Relaxed surfaces of Sc4BS3 (R-3m)

Miller indices refer to the conventional cell with roughly a = 3.5 Å, c = 35.5 Å. A slab's termination, or an adsorbate's site, needn't be the most stable one. Unless it was free, the lattice is the bulk crystal's, which may come from another functional.

A (01-15) slab (8 B, 24 S and 32 Sc atoms), relaxed in LDA:
64
Lattice="7.071 0 0 1.7677 12.863 0 0 0 26.1423" pbc="T T F"
S 1.769 9.096 7.702
S 5.302 9.306 8.021
Sc 3.417 10.933 8.014
Sc 7.19 10.931 8.014
S 5.312 5.784 8.594
Sc 3.548 7.572 8.6
Sc 7.058 7.579 8.602
S 1.758 5.788 8.658
Sc 7.066 4.116 9.335
Sc 3.539 4.153 9.324
S 1.825 2.323 9.417
S 5.246 2.319 9.406
B 1.767 11.618 9.367
Sc 3.534 0.356 9.978
Sc 7.07 0.787 10.081
B 3.323 11.716 10.112
B 7.283 11.713 10.112
Sc 5.304 10.119 10.65
Sc 1.769 9.912 10.842
S 3.575 8.176 10.969
S 7.033 8.178 10.972
Sc 5.306 6.353 11.197
Sc 1.766 6.401 11.264
S 3.524 4.631 11.68
S 7.083 4.623 11.686
Sc 1.784 2.85 12.04
Sc 5.286 2.854 12.027
S 3.537 1.033 12.373
S 7.068 1.081 12.489
Sc 3.519 12.005 12.673
Sc 7.088 12.003 12.671
B 5.303 10.46 13.003
B 1.768 10.408 13.139
Sc 3.552 8.863 13.469
Sc 7.054 8.864 13.472
S 5.306 6.924 13.653
S 1.766 6.971 13.769
Sc 3.519 5.154 14.103
Sc 7.088 5.15 14.115
S 1.779 3.373 14.463
S 5.291 3.382 14.456
Sc 3.537 1.604 14.878
Sc 7.069 1.651 14.946
S 3.496 12.692 15.173
S 7.109 12.689 15.171
Sc 5.302 10.955 15.3
Sc 1.767 10.748 15.492
B 3.748 9.152 16.031
B 6.859 9.155 16.03
Sc 5.304 7.218 16.061
Sc 1.769 7.648 16.164
S 3.479 5.681 16.725
S 7.129 5.685 16.736
Sc 1.764 3.851 16.818
Sc 5.309 3.888 16.807
B 5.304 9.249 16.775
Sc 1.755 0.432 17.543
Sc 5.316 0.425 17.54
S 3.546 2.217 17.484
S 7.063 2.22 17.548
Sc 3.654 9.935 18.128
Sc 6.952 9.937 18.129
S 1.769 11.561 18.121
S 5.302 11.771 18.44

A (01-15) slab (4 B, 12 S and 16 Sc atoms), relaxed in LDA with the first 12 atoms held:
32
Lattice="3.5355 0 0 1.7677 12.863 0 0 0 25.8449" pbc="T T F"
Sc 1.768 7.634 11.114
S 3.535 5.749 11.412
Sc 1.768 3.97 11.754
S 3.535 2.18 12.093
Sc 1.768 0.39 12.431
S 1.768 11.474 12.774
Sc 3.535 9.589 13.071
B 1.768 8.004 13.498
Sc 3.535 6.419 13.925
S 1.768 4.535 14.222
Sc 3.535 2.755 14.565
S 1.768 0.965 14.903
Sc 3.536 11.678 7.653
B 1.768 10.37 8.019
Sc 3.536 8.761 8.433
S 1.768 6.876 8.463
S 1.768 3.402 9.104
Sc 3.536 5.202 9.062
Sc 3.536 1.719 9.713
S 3.536 12.737 9.914
Sc 1.768 10.795 10.338
B 3.536 9.205 10.696
Sc 1.768 12.068 15.254
S 3.535 10.256 15.568
Sc 1.768 8.368 15.986
B 3.535 6.732 16.219
Sc 1.768 5.215 16.595
Sc 1.767 1.519 17.246
S 3.535 3.34 17.151
S 1.768 12.658 17.865
Sc 3.535 10.738 17.96
S 1.768 9.176 18.445

A (01-18) slab (5 B, 15 S and 20 Sc atoms), relaxed in LDA:
40
Lattice="3.5355 0 0 0 14.3555 0 0 0 25.1899" pbc="T T F"
S 1.768 1.98 7.313
S 1.768 5.583 7.447
S 1.768 12.669 7.377
Sc 0 0.139 7.634
Sc 0 3.801 7.66
B 1.768 9.14 7.714
Sc 0 10.732 7.663
Sc 0 7.461 7.794
Sc 1.768 1.989 9.967
Sc 1.768 12.776 9.994
S 0 0.205 10.051
S 0 3.832 10.078
B 0 7.354 10.136
Sc 1.768 8.998 10.064
S 0 10.95 10.141
Sc 1.768 5.736 10.169
Sc 0 0.306 12.529
S 1.768 2.111 12.537
Sc 0 7.294 12.531
B 1.768 5.648 12.595
S 1.768 12.826 12.595
Sc 0 4.003 12.659
S 1.768 9.185 12.653
Sc 0 10.991 12.661
S 0 0.347 15.049
Sc 1.768 5.561 15.021
Sc 1.768 2.299 15.126
B 0 3.943 15.054
S 0 7.465 15.112
S 0 11.092 15.139
Sc 1.768 9.308 15.223
Sc 1.768 12.877 15.196
Sc 0 3.836 17.396
Sc 0 0.565 17.527
B 1.768 2.156 17.476
Sc 0 7.496 17.53
Sc 0 11.157 17.556
S 1.768 5.714 17.743
S 1.768 12.983 17.813
S 1.768 9.317 17.877

A (0 1 -1 11) slab (5 B, 15 S and 20 Sc atoms), relaxed in LDA with the first 15 atoms held:
40
Lattice="3.5355 0 0 1.7677 16.2928 0 0 0 25.6235" pbc="T T F"
S 3.535 7.981 10.853
Sc 1.768 9.853 11.224
B 3.535 11.488 11.371
Sc 1.768 13.123 11.517
S 3.535 14.994 11.888
Sc 3.535 0.49 12.18
S 1.768 2.287 12.48
Sc 3.535 4.083 12.78
S 1.768 5.872 13.072
Sc 3.535 7.743 13.443
B 1.768 9.378 13.589
Sc 3.535 11.013 13.736
S 1.768 12.885 14.107
Sc 3.535 14.673 14.399
S 3.535 0.177 14.699
S 1.768 3.165 7.418
Sc 3.535 4.793 7.877
S 1.768 6.663 7.883
Sc 3.535 8.387 8.469
S 1.768 10.153 8.5
Sc 3.535 11.936 9.068
B 1.768 13.602 9.213
Sc 3.535 15.174 9.41
S 3.535 0.775 9.599
Sc 1.768 2.587 9.834
S 3.535 4.39 10.281
Sc 1.768 6.205 10.511
Sc 1.768 1.923 15.042
S 3.536 3.732 15.254
Sc 1.768 5.634 15.645
B 3.536 7.303 15.872
Sc 1.768 8.954 15.89
S 3.536 10.768 16.47
Sc 1.768 12.544 16.494
S 3.536 14.274 17.075
Sc 1.768 16.108 17.08
S 1.768 1.545 17.653
Sc 3.536 3.497 17.723
B 1.768 5.053 17.934
Sc 3.536 6.531 18.054
